Relaxed structures from a DFT study of a vacancy of Ga next to interstitial H in InGaAs2 (P-4m2)

They can include metastable forms and reference structures, such as a clean host or a free molecule. Learned potentials proposed many of the starting structures, and made any amorphous part.

A periodic cell (As128Ga63HIn64, charge -1, net moment 1 μB), relaxed in HSE06:
256
Lattice="-16.6389 0 11.8528 16.6389 0 11.8528 0 16.6389 -11.8528" pbc="T T T"
As -0.004 14.563 -10.258
Ga -2.084 14.557 -8.886
In -0.006 12.478 -5.931
In 4.16 12.477 -5.925
In 0.001 16.634 -5.932
As -4.17 10.371 -4.365
As -0.006 6.24 -4.339
As -0.002 10.399 -4.334
As 4.161 10.397 -4.324
As -8.322 14.562 -4.327
As -4.16 14.56 -4.329
As -0.002 14.557 -4.332
As 4.158 14.559 -4.332
As 8.317 14.556 -4.327
Ga 2.071 6.24 -2.967
Ga -2.099 10.389 -2.986
Ga 2.075 10.4 -2.963
Ga 6.242 10.4 -2.952
Ga -10.401 14.56 -2.961
Ga -6.24 14.562 -2.958
Ga -2.083 14.559 -2.961
Ga 2.078 14.558 -2.965
Ga 6.238 14.558 -2.961
Ga 10.398 14.556 -2.958
As -2.092 8.311 -1.616
As 2.074 8.319 -1.596
As -6.24 12.475 -1.601
As -2.087 12.469 -1.606
As 2.076 12.479 -1.594
As 6.238 12.482 -1.589
As -10.401 16.636 -1.589
As -6.241 16.637 -1.584
As -2.082 16.636 -1.59
As 2.08 16.637 -1.594
In -0.017 4.162 -0.012
In 4.152 4.158 0.005
In -4.169 8.317 -0.017
In -0.017 8.317 -0.012
In 4.152 8.321 0.005
In -12.474 12.477 -0.003
In -8.319 12.474 -0.004
In -4.163 12.474 -0.005
In -0.01 12.476 -0.005
In 4.156 12.479 0.002
In 8.316 12.48 0.012
In 12.479 12.478 0.015
In 8.321 8.34 0.056
As -4.164 2.088 1.59
As -0.01 2.084 1.59
As 4.151 2.078 1.598
As -8.308 6.24 1.587
As -4.164 6.24 1.586
As -0.017 6.24 1.589
As 4.128 6.24 1.595
As 8.222 6.239 1.609
As -12.473 10.395 1.592
As -8.318 10.391 1.59
As -4.164 10.391 1.59
As -0.01 10.395 1.59
As 4.151 10.401 1.598
As 8.329 10.428 1.626
As 12.456 10.424 1.632
As -8.32 14.547 1.596
As -4.162 14.548 1.596
As -12.477 14.556 1.595
As -0.004 14.556 1.595
As 4.161 14.562 1.595
As 8.319 14.571 1.596
As 12.477 14.57 1.596
Ga -6.241 2.09 2.963
Ga -2.088 2.082 2.962
Ga 2.071 2.084 2.96
Ga 6.236 2.092 2.965
Ga -10.378 6.24 2.962
Ga -6.237 6.24 2.961
Ga -2.092 6.24 2.962
Ga 2.055 6.24 2.966
Ga 6.19 6.239 2.996
Ga -14.552 10.395 2.963
Ga -10.394 10.396 2.963
Ga -6.241 10.389 2.963
Ga -2.088 10.397 2.962
Ga 2.071 10.396 2.96
Ga 6.236 10.387 2.965
Ga -6.241 14.542 2.968
Ga -14.559 14.558 2.96
Ga -10.397 14.56 2.967
Ga -2.084 14.561 2.967
Ga 2.08 14.56 2.96
Ga 6.242 14.558 2.967
Ga 10.398 14.576 2.968
Ga 10.384 10.366 3.079
As 10.363 8.164 4.119
As -2.084 0.002 4.332
As 2.08 0 4.327
As -6.241 4.166 4.336
As -2.086 4.161 4.335
As 2.074 4.16 4.334
As -10.396 8.317 4.336
As -6.241 8.314 4.336
As -2.086 8.318 4.335
As 2.074 8.32 4.334
As -14.559 12.477 4.331
As -10.399 12.475 4.333
As -6.241 12.462 4.334
As -2.084 12.477 4.332
As 2.08 12.479 4.327
As 6.242 12.478 4.332
As 10.397 12.514 4.337
As 14.554 12.475 4.33
As -6.241 16.604 4.337
As 6.245 4.154 4.352
As 6.245 8.325 4.352
In 8.431 4.149 5.844
In 12.335 4.164 5.822
In 8.43 8.33 5.844
In 12.335 8.315 5.822
In -8.32 0.002 5.931
In -4.162 0.003 5.932
In 4.162 -0.001 5.922
In 8.323 0.001 5.933
In -12.479 4.16 5.932
In -8.319 4.162 5.936
In -4.163 4.16 5.935
In -0.003 4.159 5.928
In 4.165 4.156 5.925
In -12.479 8.319 5.932
In -8.319 8.318 5.936
In -4.163 8.319 5.935
In -0.003 8.32 5.928
In 4.165 8.323 5.925
In 16.621 8.322 5.921
In -8.32 12.477 5.931
In -4.162 12.477 5.932
In 0.001 12.484 5.921
In 4.162 12.48 5.922
In 8.323 12.478 5.933
In 12.472 12.476 5.932
As -12.478 2.082 7.528
As -8.319 2.081 7.53
As -4.16 2.081 7.531
As 0.007 2.073 7.515
As 4.161 2.076 7.52
As 8.321 2.097 7.501
As 12.469 2.109 7.487
As -12.476 6.24 7.531
As -8.316 6.24 7.537
As -4.163 6.24 7.534
As 0 6.24 7.525
As 4.163 6.24 7.516
As 8.329 6.24 7.462
As 12.456 6.24 7.456
As -8.318 10.398 7.53
As -4.16 10.398 7.531
As 0.007 10.406 7.515
As 4.161 10.403 7.52
As 8.321 10.382 7.501
As -4.16 14.558 7.524
As -0.002 14.561 7.52
As 4.158 14.56 7.521
Ga 10.393 6.24 8.842
Ga 14.523 6.24 8.845
Ga -10.397 2.079 8.901
Ga -6.242 2.08 8.906
Ga -2.068 2.071 8.884
Ga 2.086 2.075 8.887
Ga 6.253 2.084 8.875
Ga 10.399 2.078 8.868
Ga 14.54 2.09 8.867
Ga -10.395 6.24 8.908
Ga -6.238 6.24 8.914
Ga -2.079 6.24 8.896
Ga 2.089 6.24 8.885
Ga 6.271 6.24 8.85
Ga -6.242 10.399 8.906
Ga -2.068 10.409 8.884
Ga 2.087 10.404 8.887
Ga 6.253 10.395 8.875
Ga 10.399 10.401 8.868
Ga -2.083 14.559 8.892
Ga 2.078 14.56 8.888
As -2.064 4.145 10.25
As 6.249 4.166 10.24
As 10.398 4.164 10.235
As 14.547 4.168 10.237
As -2.064 8.334 10.25
As 6.249 8.313 10.24
As 10.398 8.315 10.235
As 6.241 0.005 10.252
As 10.399 0.004 10.252
As -14.565 4.16 10.257
As -10.395 4.16 10.277
As -6.251 4.158 10.283
As 2.089 4.158 10.253
As -10.395 8.319 10.277
As -6.25 8.322 10.283
As 2.089 8.321 10.253
As -6.241 12.481 10.269
As -2.082 12.482 10.263
As 2.08 12.481 10.259
As 6.241 12.474 10.251
In 4.165 0.002 11.85
In 8.32 0.005 11.848
In 12.476 0.005 11.848
In 16.629 0.003 11.848
In -4.145 4.082 11.84
In 4.176 4.161 11.842
In 8.327 4.162 11.837
In 12.47 4.162 11.836
In 4.176 8.319 11.842
In 8.327 8.317 11.837
In -4.145 8.397 11.84
In -12.483 0 11.855
In -8.323 -0.001 11.865
In -4.16 0.001 11.868
In 0 -0.001 11.854
In -8.318 4.139 11.908
In 0.014 4.152 11.852
In 0.014 8.327 11.852
In 0 12.481 11.854
As -3.882 6.24 13.297
As 4.166 2.084 13.445
As 8.321 2.088 13.443
As 0.075 6.24 13.439
As 4.192 6.24 13.441
As -8.31 2.051 13.479
As -4.183 2.056 13.485
As 0.006 2.077 13.45
As 0.006 10.402 13.45
H -5.07 6.24 14.229
Ga -2.081 2.092 14.812
Ga 2.087 2.084 14.816
Ga 6.245 2.083 14.815
Ga -1.957 6.24 14.842
Ga 2.128 6.24 14.818
Ga -2.081 10.388 14.812
Ga -6.255 2.114 14.932
As -6.276 4.315 15.971
As -10.397 0.001 16.185
As -2.085 0.004 16.183
As 2.08 0.002 16.184
As 6.24 0.004 16.186
As 10.398 0.017 16.187
As -2.102 4.159 16.194
As 2.08 4.161 16.189
As 6.243 4.162 16.189
As -2.102 8.32 16.194
As 2.081 8.318 16.189
In -4.167 0.003 17.785
In -0.006 0.002 17.775
In 4.16 0.002 17.781
In -0.018 4.158 17.774
As -0.002 2.08 19.372
Ga 2.075 2.079 20.742
As -2.087 0.01 22.1
As 2.076 0 22.111

A periodic cell (As128Ga63HIn64, charge -2), relaxed in HSE06:
256
Lattice="-16.6389 0 11.8528 16.6389 0 11.8528 0 16.6389 -11.8528" pbc="T T T"
As -0.002 14.581 -10.278
Ga -2.062 14.566 -8.885
As 2.079 16.37 -7.377
In 0 8.305 -5.913
In -4.159 12.48 -5.927
In -0.006 12.473 -5.924
As 0.005 6.231 -4.313
As -4.16 10.398 -4.331
As -0.001 10.393 -4.326
As 4.159 10.393 -4.326
As -8.32 14.56 -4.331
As -4.159 14.563 -4.337
As -0.012 14.556 -4.327
As 4.17 14.556 -4.327
As 8.317 14.563 -4.337
Ga -6.242 10.399 -2.963
Ga -2.081 10.389 -2.956
Ga 2.079 10.384 -2.952
Ga 6.24 10.389 -2.956
Ga -2.084 14.55 -2.958
Ga 6.242 14.55 -2.958
Ga -10.4 14.572 -2.955
Ga -6.236 14.562 -2.967
Ga 2.079 14.56 -2.968
Ga 10.395 14.562 -2.967
Ga -2.078 6.223 -2.946
Ga 2.079 6.204 -2.918
As -2.075 8.314 -1.588
As 2.079 8.311 -1.582
As -6.241 12.481 -1.594
As -2.084 12.472 -1.589
As 2.079 12.478 -1.598
As 6.243 12.472 -1.589
In -8.321 8.321 -0.001
In -4.158 8.312 0.003
In 0.002 8.288 0.023
In 4.157 8.288 0.023
In 8.317 8.312 0.003
In -12.478 12.496 0.005
In -8.322 12.487 0.004
In -4.163 12.476 0.006
In 0.001 12.474 0.003
In 4.158 12.474 0.003
In 8.322 12.476 0.006
In 12.48 12.487 0.004
In -0.02 0.137 0.073
In -0.009 4.049 0.099
In 4.168 4.049 0.099
As -4.191 2.084 1.591
As -8.323 6.239 1.594
As -4.157 6.236 1.595
As 0.018 6.221 1.607
As 4.14 6.221 1.607
As 8.315 6.236 1.595
As -12.48 10.398 1.592
As -8.321 10.4 1.596
As -4.159 10.397 1.599
As 0.002 10.396 1.594
As 4.157 10.396 1.594
As 8.318 10.397 1.599
As 12.48 10.4 1.596
As -12.478 14.581 1.575
As -8.327 14.567 1.596
As -4.158 14.564 1.592
As 0.001 14.563 1.591
As 4.158 14.563 1.591
As 8.317 14.564 1.592
As 12.486 14.567 1.596
As 0.151 2.078 1.776
As 4.008 2.078 1.775
Ga -2.033 2.106 2.846
Ga -14.56 14.448 2.93
Ga -6.236 6.235 2.957
Ga -2.06 6.223 2.96
Ga 6.218 6.223 2.96
Ga -10.404 10.395 2.965
Ga -6.241 10.398 2.965
Ga -2.074 10.397 2.969
Ga 2.079 10.408 2.973
Ga 6.232 10.397 2.969
Ga 10.399 10.398 2.965
Ga -10.419 14.566 2.967
Ga -6.245 14.566 2.958
Ga -2.078 14.564 2.964
Ga 2.079 14.569 2.967
Ga 6.237 14.564 2.964
Ga 10.403 14.566 2.958
Ga 2.079 6.184 3.059
H 2.079 0.925 3.55
As 2.079 4.003 4.148
As -2.097 0.028 4.293
As -2.065 4.149 4.319
As 6.223 4.149 4.319
As -6.24 4.16 4.332
As -10.403 8.314 4.335
As -6.24 8.317 4.331
As -2.074 8.317 4.329
As 2.079 8.339 4.33
As 6.233 8.318 4.329
As 10.399 8.317 4.331
As -14.56 12.413 4.337
As -10.399 12.476 4.33
As -6.24 12.482 4.328
As -2.076 12.484 4.333
As 2.079 12.494 4.334
As 6.235 12.484 4.333
As 10.399 12.482 4.328
As 14.558 12.476 4.33
In 0.115 4.211 5.817
In 4.044 4.211 5.817
In -8.321 0.003 5.928
In -4.15 0.004 5.908
In -0.07 0.014 5.945
In 4.229 0.014 5.945
In -12.48 4.153 5.943
In -8.316 4.16 5.927
In -4.132 4.163 5.903
In 8.29 4.163 5.903
In 12.474 4.16 5.927
In -12.48 8.305 5.94
In -8.319 8.314 5.929
In -4.151 8.319 5.921
In 0.009 8.322 5.929
In 4.15 8.322 5.929
In 8.31 8.319 5.921
In 12.477 8.314 5.929
In -12.475 12.472 5.929
In -8.321 12.479 5.926
In -4.16 12.483 5.925
In 0.003 12.492 5.936
In 4.156 12.492 5.936
In 8.319 12.483 5.925
As -12.483 2.081 7.543
As -8.318 2.082 7.523
As -4.154 2.084 7.508
As 0.005 2.133 7.479
As 4.154 2.133 7.479
As 8.313 2.084 7.508
As 12.477 2.082 7.523
As -12.486 6.231 7.54
As -8.323 6.238 7.527
As -4.157 6.238 7.514
As -0.003 6.233 7.51
As 4.162 6.233 7.51
As 8.316 6.238 7.514
As 12.482 6.238 7.527
As -8.32 10.398 7.522
As -4.16 10.4 7.519
As -0.001 10.406 7.524
As 4.16 10.406 7.524
As 8.319 10.4 7.519
As -4.16 14.56 7.522
As 0.005 14.567 7.536
As 4.154 14.567 7.536
Ga -14.56 2.084 8.941
Ga -10.394 2.083 8.907
Ga -6.229 2.082 8.88
Ga -2.061 2.09 8.86
Ga 2.079 2.078 8.85
Ga 6.219 2.09 8.86
Ga 10.388 2.081 8.88
Ga 14.553 2.083 8.907
Ga -10.402 6.223 8.907
Ga -6.233 6.239 8.883
Ga -2.071 6.243 8.877
Ga 2.079 6.25 8.869
Ga 6.23 6.243 8.877
Ga 10.392 6.239 8.883
Ga -6.238 10.399 8.89
Ga -2.08 10.406 8.891
Ga 2.079 10.412 8.895
Ga 6.238 10.406 8.891
Ga -2.08 14.572 8.897
Ga 2.079 14.597 8.928
As -2.075 0.007 10.242
As 2.079 0.006 10.244
As 6.234 0.007 10.242
As -2.078 4.162 10.248
As 2.079 4.159 10.237
As 6.237 4.162 10.248
As -10.412 -0.001 10.267
As -6.237 0.001 10.254
As 10.396 0.001 10.253
As -14.56 4.148 10.322
As -10.422 4.157 10.28
As -6.236 4.162 10.252
As 10.395 4.162 10.252
As 14.581 4.157 10.28
As -10.405 8.314 10.265
As -6.241 8.319 10.258
As -2.082 8.321 10.255
As 2.079 8.323 10.255
As 6.24 8.321 10.255
As 10.399 8.319 10.258
As -6.239 12.481 10.258
As -2.082 12.482 10.258
As 2.079 12.488 10.263
As 6.24 12.482 10.258
In -8.324 0.012 11.846
In -4.153 0.004 11.843
In 0.001 0.001 11.842
In 4.158 0.001 11.842
In 8.311 0.004 11.843
In 12.483 0.012 11.846
In -8.323 4.155 11.845
In -4.155 4.161 11.845
In 0.006 4.159 11.838
In 4.153 4.159 11.838
In 8.314 4.161 11.845
In 12.481 4.155 11.844
In -0.001 8.321 11.849
In 4.159 8.321 11.849
In -12.46 0.137 11.926
In -4.159 8.321 11.852
In -0.002 12.496 11.858
As -8.29 2.084 13.444
As -4.143 2.081 13.444
As 0.006 2.081 13.441
As 4.153 2.081 13.441
As 8.302 2.081 13.444
As -4.158 6.239 13.447
As 0.001 6.235 13.443
As 4.157 6.235 13.443
As 0 10.398 13.445
Ga -10.448 2.106 14.699
Ga -6.226 2.084 14.807
Ga -2.07 2.081 14.815
Ga 2.079 2.078 14.817
Ga 6.228 2.081 14.814
Ga 10.385 2.084 14.807
Ga -6.245 6.235 14.81
Ga -2.077 6.234 14.816
Ga 2.079 6.22 14.816
Ga 6.236 6.234 14.815
Ga -2.076 10.395 14.818
Ga 2.079 10.356 14.816
As -10.384 0.028 16.146
As -6.233 0.004 16.182
As -2.074 0.003 16.188
As 2.079 0.005 16.192
As 6.232 0.003 16.188
As 10.392 0.004 16.182
As -6.241 4.16 16.185
As -2.076 4.158 16.189
As 2.079 4.15 16.193
As 6.234 4.158 16.189
As -2.077 8.314 16.188
As 2.079 8.29 16.192
In -8.33 0.004 17.761
In -4.159 0.003 17.781
In 0.001 0.009 17.795
In 4.158 0.009 17.795
In 0 4.153 17.796
As 0.003 2.081 19.396
As -2.068 -0.001 22.12
As 2.079 0.014 22.168

A periodic cell (As128Ga63HIn64, charge -1, net moment 1 μB), relaxed in DD-r2SCAN (8% exact exchange):
256
Lattice="-16.5781 0 11.8196 16.5781 0 11.8196 0 16.5781 -11.8196" pbc="T T T"
As -0.004 14.509 -10.224
Ga -2.077 14.505 -8.86
In -4.152 12.431 -5.904
In -0.005 12.432 -5.913
In 4.146 12.431 -5.906
In 0.001 16.573 -5.914
As -0.005 6.217 -4.322
As -4.154 10.333 -4.348
As -0.001 10.361 -4.317
As 4.148 10.359 -4.305
As -8.292 14.509 -4.31
As -4.145 14.507 -4.311
As -0.002 14.504 -4.315
As 4.143 14.505 -4.315
As 8.286 14.502 -4.31
Ga 2.065 6.217 -2.956
Ga -2.09 10.351 -2.976
Ga 2.068 10.362 -2.953
Ga -10.363 14.507 -2.952
Ga -2.075 14.506 -2.951
Ga 2.07 14.505 -2.955
Ga 6.215 14.505 -2.951
Ga 6.221 10.36 -2.939
Ga -6.218 14.509 -2.949
Ga 10.36 14.503 -2.949
As -2.084 8.28 -1.613
As 2.067 8.288 -1.593
As -6.218 12.429 -1.599
As -2.079 12.424 -1.604
As 2.068 12.434 -1.592
As 6.215 12.437 -1.587
As -10.363 16.575 -1.587
As -6.218 16.576 -1.582
As -2.075 16.575 -1.588
As 2.072 16.576 -1.592
In -0.016 4.148 -0.01
In 4.138 4.144 0.007
In -4.154 8.286 -0.015
In -0.016 8.286 -0.01
In 4.138 8.289 0.007
In -12.429 12.432 -0.002
In -8.289 12.428 -0.003
In -4.148 12.428 -0.003
In -0.01 12.431 -0.004
In 4.141 12.432 0.005
In 8.285 12.433 0.013
In 12.433 12.433 0.016
In 8.289 8.289 0.071
As -4.149 2.081 1.59
As -0.01 2.077 1.591
As 4.137 2.071 1.599
As -8.277 6.217 1.587
As -4.147 6.217 1.587
As -0.014 6.217 1.59
As 4.119 6.217 1.597
As 8.244 6.217 1.647
As -12.427 10.357 1.592
As -8.288 10.353 1.591
As -4.149 10.353 1.59
As -0.01 10.357 1.591
As 4.137 10.363 1.599
As 8.297 10.387 1.623
As 12.41 10.386 1.632
As -12.432 14.503 1.595
As -8.29 14.494 1.596
As -4.146 14.494 1.596
As -0.004 14.502 1.596
As 4.146 14.509 1.595
As 8.288 14.517 1.596
As 12.432 14.518 1.596
Ga -6.218 2.084 2.956
Ga -2.08 2.075 2.955
Ga 2.064 2.076 2.952
Ga 6.215 2.084 2.959
Ga -10.339 6.217 2.956
Ga -6.213 6.217 2.955
Ga -2.083 6.217 2.955
Ga 2.053 6.217 2.959
Ga 6.189 6.217 2.975
Ga 6.215 10.349 2.959
Ga -14.499 10.358 2.956
Ga -10.356 10.358 2.956
Ga -6.218 10.35 2.956
Ga -2.08 10.358 2.955
Ga 2.064 10.357 2.953
Ga -14.505 14.505 2.953
Ga -10.359 14.507 2.96
Ga -6.219 14.487 2.961
Ga -2.077 14.507 2.959
Ga 2.073 14.506 2.953
Ga 6.219 14.505 2.96
Ga 10.359 14.525 2.961
Ga 10.343 10.333 3.067
As 10.327 8.144 4.108
As -2.077 0.003 4.318
As 2.072 0 4.312
As -2.079 4.146 4.32
As 2.067 4.144 4.319
As 6.221 4.141 4.334
As -6.218 4.151 4.322
As -10.358 8.287 4.322
As -6.218 8.283 4.322
As -2.079 8.287 4.32
As 2.067 8.289 4.319
As 6.221 8.292 4.334
As -14.505 12.432 4.317
As -10.361 12.429 4.318
As -6.218 12.415 4.32
As -2.077 12.431 4.318
As 2.072 12.434 4.312
As 6.219 12.433 4.317
As 14.501 12.43 4.316
As 10.359 12.471 4.323
As -6.219 16.541 4.323
In 8.396 4.133 5.827
In 12.294 4.149 5.808
In 8.397 8.3 5.827
In 12.295 8.284 5.809
In -8.29 0.002 5.916
In -4.148 0.004 5.917
In 4.147 -0.001 5.907
In 8.292 0.001 5.918
In -12.433 4.145 5.917
In -8.289 4.147 5.922
In -4.148 4.145 5.921
In -0.003 4.145 5.913
In 4.15 4.141 5.908
In -12.433 8.288 5.917
In -8.289 8.286 5.922
In -4.148 8.288 5.921
In -0.003 8.289 5.913
In 4.15 8.292 5.908
In 16.561 8.291 5.906
In -8.29 12.431 5.916
In -4.148 12.43 5.917
In 0.001 12.438 5.906
In 4.147 12.434 5.907
In 8.292 12.433 5.918
As 8.298 6.217 7.444
As 12.411 6.217 7.44
As -12.43 2.075 7.514
As -8.288 2.074 7.514
As -4.146 2.074 7.516
As 0.007 2.066 7.499
As 4.146 2.069 7.504
As 8.291 2.09 7.485
As 12.424 2.1 7.472
As -12.429 6.217 7.516
As -8.286 6.217 7.521
As -4.149 6.217 7.519
As 0 6.217 7.51
As 4.147 6.217 7.499
As 8.291 10.344 7.485
As -8.288 10.36 7.514
As -4.146 10.36 7.516
As 0.007 10.368 7.499
As 4.146 10.364 7.504
As -4.145 14.504 7.508
As -0.002 14.508 7.504
As 4.142 14.506 7.505
Ga 10.36 2.071 8.844
Ga 14.488 2.082 8.844
Ga 6.248 6.217 8.826
Ga 10.354 6.217 8.818
Ga 14.471 6.217 8.822
Ga 10.36 10.362 8.844
Ga -14.51 2.072 8.866
Ga -10.357 2.073 8.88
Ga -6.22 2.074 8.884
Ga -2.06 2.064 8.861
Ga 2.079 2.068 8.863
Ga 6.23 2.076 8.851
Ga -10.356 6.217 8.887
Ga -6.216 6.217 8.893
Ga -2.072 6.217 8.873
Ga 2.081 6.217 8.861
Ga -6.22 10.36 8.884
Ga -2.06 10.37 8.861
Ga 2.079 10.365 8.863
Ga 6.23 10.357 8.851
Ga -2.075 14.506 8.868
Ga 2.07 14.507 8.865
As 6.218 0.005 10.22
As 10.36 0.004 10.221
As -14.511 4.145 10.226
As -10.354 4.146 10.249
As -2.059 4.13 10.22
As 2.081 4.143 10.222
As 10.36 4.149 10.204
As 6.225 4.151 10.208
As 14.494 4.153 10.206
As -10.354 8.287 10.25
As -2.059 8.303 10.22
As 2.081 8.291 10.222
As 6.225 8.283 10.208
As 10.36 8.284 10.204
As -6.218 12.435 10.237
As -2.075 12.436 10.231
As 2.072 12.436 10.228
As 6.218 12.428 10.22
As -6.234 4.143 10.254
As -6.234 8.291 10.254
In -12.437 0.001 11.824
In -8.293 0 11.833
In -4.145 0.001 11.836
In 0 -0.001 11.822
In 4.149 0.002 11.818
In 8.289 0.005 11.816
In 12.431 0.006 11.816
In 16.568 0.003 11.816
In -4.135 4.067 11.807
In 0.013 4.137 11.82
In 4.16 4.145 11.809
In 8.296 4.147 11.804
In 12.424 4.147 11.804
In 0.013 8.297 11.82
In 4.16 8.288 11.809
In 8.296 8.287 11.804
In -4.135 8.367 11.807
In 0 12.435 11.822
In -8.289 4.144 11.89
As -3.868 6.217 13.264
As -8.281 2.047 13.442
As 0.006 2.07 13.418
As 4.151 2.076 13.412
As 8.29 2.08 13.41
As 0.076 6.217 13.406
As 4.178 6.217 13.408
As 0.006 10.364 13.418
As -4.169 2.048 13.452
H -5.052 6.217 14.193
Ga -2.074 2.083 14.771
Ga 2.08 2.076 14.775
Ga 6.222 2.076 14.775
Ga -1.95 6.217 14.801
Ga 2.122 6.217 14.778
Ga -2.074 10.351 14.771
Ga -6.235 2.101 14.887
As -6.252 4.29 15.927
As -10.36 0.001 16.137
As -2.077 0.004 16.135
As 2.073 0.002 16.136
As 6.217 0.004 16.138
As 10.36 0.019 16.139
As -2.093 4.144 16.146
As 2.073 4.146 16.142
As 6.22 4.147 16.141
As -2.093 8.29 16.146
As 2.073 8.288 16.142
In -4.152 0.003 17.735
In -0.005 0.001 17.726
In 4.146 0.003 17.733
In -0.017 4.142 17.726
As -0.001 2.073 19.322
As -2.079 0.01 22.035
As 2.068 0 22.047
